Relaxed crystal structures

Li3RhPd (R-3m), relaxed in r2SCAN:
{"group": "R-3m", "cell": {"a": 4.216, "c": 26.558}, "sites": [["Li", "6c", 0, 0, 0.0488], ["Li", "6c", 0, 0, 0.152], ["Li", "6c", 0, 0, 0.2524], ["Rh", "6c", 0, 0, 0.3469], ["Pd", "6c", 0, 0, 0.4491]]}

Li3IrPd (R-3m), relaxed in r2SCAN:
{"group": "R-3m", "cell": {"a": 4.209, "c": 26.559}, "sites": [["Li", "6c", 0, 0, 0.0489], ["Li", "6c", 0, 0, 0.1524], ["Li", "6c", 0, 0, 0.2513], ["Ir", "6c", 0, 0, 0.3453], ["Pd", "6c", 0, 0, 0.449]]}

Li3PdAl (R-3m), relaxed in r2SCAN:
{"group": "R-3m", "cell": {"a": 4.322, "c": 27.379}, "sites": [["Al", "6c", 0, 0, 0.0541], ["Li", "6c", 0, 0, 0.1509], ["Pd", "6c", 0, 0, 0.2533], ["Li", "6c", 0, 0, 0.3476], ["Li", "6c", 0, 0, 0.4425]]}

Li3PdAl (R3m), relaxed in r2SCAN:
{"group": "R3m", "cell": {"a": 4.321, "c": 27.291}, "sites": [["Pd", "3a", 0, 0, 0.0502], ["Li", "3a", 0, 0, 0.1485], ["Pd", "3a", 0, 0, 0.2563], ["Li", "3a", 0, 0, 0.35], ["Li", "3a", 0, 0, 0.444], ["Li", "3a", 0, 0, 0.5587], ["Li", "3a", 0, 0, 0.6518], ["Al", "3a", 0, 0, 0.7461], ["Li", "3a", 0, 0, 0.8563], ["Al", "3a", 0, 0, 0.9535]]}
